Relaxed structures: amorphous In66Sn24Ge10 oxide

A learned potential made each cell by melting and quenching, and DFT then relaxed it at 0 K.

A cell of the glass, with its volume free (Ge4In26O65Sn9), relaxed in r2SCAN+rVV10:
104
Lattice="11.0596 0 0 0 11.0596 0 0 0 11.0596" pbc="T T T"
O 1.577 2.199 0.242
O 9.981 10.903 0.181
O 9.753 2.525 0.343
In 3.619 6.307 0.319
In 2.771 9.471 0.301
In 0.275 7.119 0.355
O 7.538 10.272 0.419
O 4.587 2.755 0.553
O 4.767 10.695 0.641
In 6.957 7.124 1.032
In 0.544 0.63 1.223
In 6.272 3.856 1.271
O 7.294 1.675 1.367
In 1.326 3.857 1.43
O 10.856 5.433 1.543
In 9.369 9.431 1.531
O 5.377 5.982 1.651
In 3.834 1.247 1.835
O 3.279 7.973 1.816
O 0.287 8.731 1.788
O 2.81 5.143 1.854
O 8.277 4.452 1.987
O 2.273 10.772 1.97
In 6.509 10.79 2.218
O 8.628 7.495 2.263
In 9.061 2.433 2.379
O 6.123 8.615 2.474
O 10.237 0.524 2.752
O 2.672 2.616 2.811
O 0.025 2.973 2.796
O 5.512 3.588 3.16
In 9.529 5.788 3.171
O 8.259 10.123 3.217
Sn 4.574 7.616 3.301
In 1.667 9.066 3.341
O 5.178 0.753 3.419
Sn 3.614 4.224 3.517
O 8.243 1.773 4.106
O 3.614 6.135 4.303
In 7.62 8.358 4.265
O 3.574 9.111 4.276
O 6.116 6.752 4.449
Ge 0.323 3.258 4.505
Sn 9.527 0.194 4.627
O 0.951 7.481 4.604
In 6.432 2.461 4.721
O 1.8 4.194 4.688
O 10.114 4.468 4.738
O 0.48 10.229 4.839
O 9.065 6.868 4.988
In 4.546 10.776 5.213
O 4.599 4.045 5.427
O 6.304 9.632 5.351
O 10.911 1.914 5.515
O 7.303 4.381 5.453
Ge 5.863 5.377 5.555
O 9.037 9.426 5.571
O 2.765 1.072 5.677
In 2.007 6.094 5.69
In 10.6 8.142 5.995
O 5.532 1.357 6.22
O 8.692 0.756 6.422
In 9.105 5.312 6.427
Sn 1.517 10.743 6.481
In 3.856 2.527 6.806
O 0.196 6.045 7.002
O 3.343 9.988 6.988
In 7.486 10.225 6.977
O 2.61 4.667 7.21
O 5.752 5.997 7.192
In 9.851 2.147 7.489
O 0.503 9.209 7.503
O 3.398 7.264 7.574
O 0.579 0.709 7.888
O 8.812 3.925 7.926
O 8.288 6.634 8.02
Ge 4.125 8.808 8.006
O 5.806 9.451 8.067
O 5.181 3.69 8.208
Sn 4.104 5.474 8.365
O 8.614 9.304 8.51
O 0.504 3.119 8.593
Sn 1.003 5.034 8.588
O 3.429 1.684 8.729
In 7.056 4.997 8.837
O 9.323 0.921 9.053
In 10.509 10.131 9.194
Sn 1.59 1.592 9.396
Ge 8.417 7.728 9.422
O 6.563 0.735 9.522
In 5.24 2.317 9.747
O 2.63 5.028 9.795
O 4.087 9.094 9.76
O 5.209 5.921 9.942
O 10.81 5.571 9.988
Sn 5.946 9.963 10.138
O 6.827 8.15 10.251
O 1.4 10.78 10.254
O 7.166 3.503 10.373
O 9.831 8.273 10.453
O 8.115 6.126 10.56
O 2.067 7.608 10.598
Sn 8.316 1.114 10.724
In 9.325 4.508 11.037

A cell of the glass, with its volume free (Ge3In24O60Sn9), relaxed in r2SCAN+rVV10:
96
Lattice="10.7662 0 0 0 10.7662 0 0 0 10.7662" pbc="T T T"
In 7.478 9.679 0.067
O 0.37 3.722 0.247
In 4.964 7.424 0.24
O 4.173 0.14 0.302
In 2.169 10.033 0.308
O 6.246 5.715 0.528
O 9.217 5.922 0.556
In 3.56 2.164 0.713
O 1.609 1.229 0.85
O 8.507 3.204 0.795
O 1.517 6.652 0.798
Sn 6.778 2.149 1.045
In 10.332 7.561 1.028
O 6.067 8.741 1.381
O 9.053 9.196 1.389
O 3.11 4.062 1.496
In 7.776 5.137 1.837
O 7.156 0.398 1.928
O 4.123 6.746 2.02
In 10.511 2.905 2.095
In 5.02 10.244 2.221
O 2.404 9.43 2.332
O 4.799 1.578 2.383
O 10.259 0.942 2.552
O 6.486 3.622 2.71
In 4.705 4.887 2.673
In 2.275 7.282 2.702
O 0.195 7.162 3.049
Sn 8.748 10.399 2.999
O 9.086 3.943 3.361
O 0.911 4.359 3.366
O 8.368 6.516 3.378
In 1.13 10.661 3.505
O 2.091 1.722 3.701
O 7.273 9.239 3.944
Sn 10.132 5.583 3.985
O 10.203 9.592 4.127
O 8.092 0.932 4.428
In 4.158 1.714 4.371
O 3.773 3.884 4.396
O 5.675 5.942 4.434
O 4.653 10.277 4.389
O 3.113 7.063 4.584
In 7.544 3 4.678
Sn 7.089 7.326 4.694
Sn 1.806 3.343 4.879
O 1.864 9.559 5.306
Sn 6.579 10.616 5.333
O 5.886 1.822 5.484
Sn 3.769 8.625 5.622
O 10.683 3.414 5.725
O 0.088 6.345 5.677
In 10.463 8.406 5.744
O 7.838 4.835 5.754
In 4.159 5.515 5.929
O 5.81 8.411 5.939
O 8.446 7.8 6.143
O 2.708 1.77 6.223
O 0.075 0.701 6.359
O 2.315 4.43 6.544
O 8.355 2.285 6.743
Ge 10.069 2.163 6.867
Sn 1.859 10.763 6.976
O 3.563 7.189 7.092
O 3.701 9.928 7.149
O 7.12 10.456 7.227
In 0.44 5.028 7.279
O 4.997 4.303 7.476
Ge 7.775 5.068 7.473
O 0.511 9.032 7.645
In 3.6 2.838 7.799
In 7.18 8.349 7.784
O 9.359 5.513 8.142
O 6.684 6.299 8.099
In 7.045 1.623 8.241
O 5.001 1.432 8.35
O 10.618 3.068 8.327
O 7.479 3.8 8.78
In 2.497 7.305 8.799
O 2.144 0.434 8.907
O 10.051 0.56 9.149
O 1.164 5.775 9.066
Ge 10.285 9.606 9.067
In 4.545 10.312 9.053
O 8.743 8.795 9.221
O 6 8.827 9.447
In 5.604 4.776 9.493
O 2.631 3.182 9.634
In 0.833 1.881 9.794
In 9.369 4.372 9.941
O 3.813 5.892 9.881
O 3.367 8.666 10.006
O 7.21 0.903 10.174
O 0.5 8.94 10.385
O 5.376 3.047 10.744
Sn 2.13 4.933 10.733

A cell of the glass, with its volume free (Ge4In26O65Sn9), relaxed in r2SCAN+rVV10:
104
Lattice="11.1132 0 0 0 11.1132 0 0 0 11.1132" pbc="T T T"
Ge 5.602 1.842 0.113
O 6.268 5.673 0.217
O 4.211 2.83 0.428
O 0.477 8.839 0.492
In 5.066 9.26 0.463
O 9.571 5.427 0.694
In 1.641 10.919 0.798
Sn 7.874 6.564 0.869
O 7.077 8.523 0.979
O 10.599 0.197 1.107
In 8.737 9.971 1.056
O 3.29 9.827 1.444
O 6.318 1.853 1.696
O 10.834 2.935 1.65
O 2.165 4.058 1.657
In 0.253 5.072 1.69
Ge 0.157 8.449 2.13
O 9.525 8.337 2.233
O 2.409 1.224 2.34
In 4.068 2.943 2.504
O 0.876 6.896 2.468
In 9.551 1.634 2.595
O 8.275 0.023 2.69
O 7.871 6.11 2.84
O 5.498 10.1 2.904
In 1.191 2.681 3.29
O 3.906 6.582 3.292
In 3.488 10.812 3.307
Sn 6.529 0.69 3.397
O 0.874 9.435 3.396
O 5.397 4.206 3.584
O 0.063 4.416 3.806
In 5.325 8.04 3.876
O 4.777 1.474 3.951
O 8.121 2.543 3.967
O 10.971 1.267 4.109
In 7.333 4.529 4.118
In 1.995 7.397 4.108
In 9.021 7.43 4.136
O 2.9 3.416 4.305
O 7.248 8.475 4.289
O 3.402 8.918 4.406
Sn 4.074 5.154 4.774
O 0.058 6.971 5.142
In 0.011 10.588 5.085
O 2.836 0.186 5.284
O 8.765 5.615 5.295
O 7.099 0.505 5.352
O 9.633 9.058 5.44
O 5.7 6.319 5.474
Sn 10.759 5.044 5.635
O 2.788 6.415 5.726
In 3.59 2.031 5.937
In 7.637 9.647 5.894
Sn 8.34 2.035 6.03
O 5.272 8.923 6.292
Sn 3.26 9.584 6.29
O 9.891 3.316 6.419
O 7.101 3.633 6.388
O 9.657 0.479 6.456
O 4.019 4.104 6.535
O 1.225 9.498 6.488
O 1.118 4.496 6.856
Ge 5.611 7.228 7.025
In 10.953 7.983 7.078
In 8.081 5.416 7.343
O 7.383 7.632 7.331
O 2.008 1.819 7.371
O 5.019 1.617 7.538
O 10.065 6.093 7.648
In 2.607 5.681 7.679
In 0.279 2.823 7.783
O 7.402 10.319 7.841
In 5.42 3.601 7.965
O 4.153 7.18 8.024
O 3.615 10.365 8.032
O 8.226 1.757 8.236
O 6.147 5.583 8.18
O 9.726 9.12 8.315
Sn 9.289 11.092 8.423
O 1.361 7.287 8.47
In 5.523 10.907 8.512
In 1.979 0.353 8.773
O 10.924 0.969 8.944
O 8.659 4.369 9.129
Sn 7.839 8.629 9.158
O 3.619 4.662 9.304
O 5.873 8.805 9.564
Ge 8.09 2.835 9.659
O 0.348 3.699 9.733
In 10.339 5.649 9.787
O 6.322 2.832 9.891
In 4.975 6.325 9.918
O 1.946 9.894 10.024
O 8.699 7.169 10.156
O 8.425 10.362 10.183
Sn 1.825 7.899 10.346
O 5.348 0.222 10.593
O 1.865 1.546 10.588
In 2.399 3.705 10.723
In 10.857 1.945 10.903
O 1.046 6.058 10.859
O 8.768 2.063 11.025
O 3.706 7.613 10.954

A cell of the glass, with its volume free (Ge4In24O62Sn9), relaxed in r2SCAN+rVV10:
99
Lattice="10.7945 0 0 0 10.7945 0 0 0 10.7945" pbc="T T T"
O 4.51 4.716 0.048
Sn 9.072 2.77 0.243
In 8.36 10.466 0.199
O 10.276 0.25 0.665
O 2.257 0.401 0.737
In 2.476 9.059 0.655
In 8.077 7.462 0.888
In 6.562 4.565 1.004
O 2.574 3.454 1.122
O 7.784 1.467 1.258
O 10.661 2.685 1.507
O 8.51 4.161 1.714
O 0.859 8.41 1.683
O 4.499 9.853 1.705
Ge 3.643 4.712 1.806
O 0.782 5.485 1.849
O 3.872 6.527 1.792
O 8.69 9.165 1.82
In 1.975 1.785 2.284
O 5.198 4.007 2.394
O 6.805 6.56 2.502
In 10.5 10.041 2.489
Sn 10.258 4.196 2.84
O 9.483 6.54 2.857
O 4.01 1.628 2.996
Ge 4.63 0.004 3.168
Sn 0.726 7.051 3.176
In 7.733 1.501 3.343
O 3.06 4.784 3.621
O 1.206 0.3 3.717
O 1.06 3.109 3.727
O 6.262 0.075 3.848
Ge 7.963 6.805 3.783
O 9.258 0.242 4.027
In 4.267 6.728 3.995
O 2.422 7.667 4.01
O 9.286 3.063 4.342
In 4.79 3.292 4.323
O 0.026 8.705 4.342
O 7.821 8.358 4.518
O 3.933 9.951 4.537
O 6.749 2.833 4.561
O 0.387 5.435 4.558
In 0.009 1.593 4.984
Ge 1.877 4.137 5.058
O 5.333 5.235 5.061
O 8.212 5.693 5.155
In 2.004 9.39 5.184
O 3.096 2.756 5.356
Sn 9.193 9.47 5.413
O 5.229 7.8 5.61
Sn 7.945 3.751 5.873
In 5.626 10.039 5.875
O 2.533 5.331 6.19
In 10.105 6.172 6.242
O 0.793 3.099 6.288
O 10.243 0.191 6.517
O 5.167 1.207 6.68
O 7.669 10.072 6.671
Sn 5.732 6.195 6.768
O 9.768 8.117 6.772
O 2.489 10.737 6.804
O 2.117 8.026 7.036
Sn 3.282 1.776 7.085
O 7.921 2.146 7.071
O 9.34 4.493 7.25
O 6.662 4.44 7.36
O 7.325 6.94 7.811
Sn 8.8 0.611 7.907
O 5.246 9.495 7.899
O 4.207 3.309 8.036
Sn 2.377 6.161 7.976
O 0.343 6.268 8.098
In 3.212 9.287 8.211
In 0.237 3.467 8.262
O 4.377 6.442 8.262
In 6.12 2.347 8.393
In 7.15 8.869 8.468
O 1.921 1.911 8.723
In 10.669 8.265 8.683
In 8.134 5.303 8.982
O 9.164 9.697 9.026
O 9.937 1.781 9.221
O 1.842 4.524 9.186
O 7.257 0.623 9.269
O 1.396 9.501 9.44
O 4.741 1.526 9.935
In 3.34 3.138 9.945
In 0.862 0.633 9.987
O 7.364 3.499 10.024
O 9.932 4.32 9.957
O 2.269 6.955 10.035
O 4.065 8.837 10.149
O 9.576 7.025 10.187
In 4.56 6.768 10.407
O 6.771 6.245 10.524
In 0.567 5.779 10.565
O 6.819 9.034 10.569
In 5.28 10.52 10.613
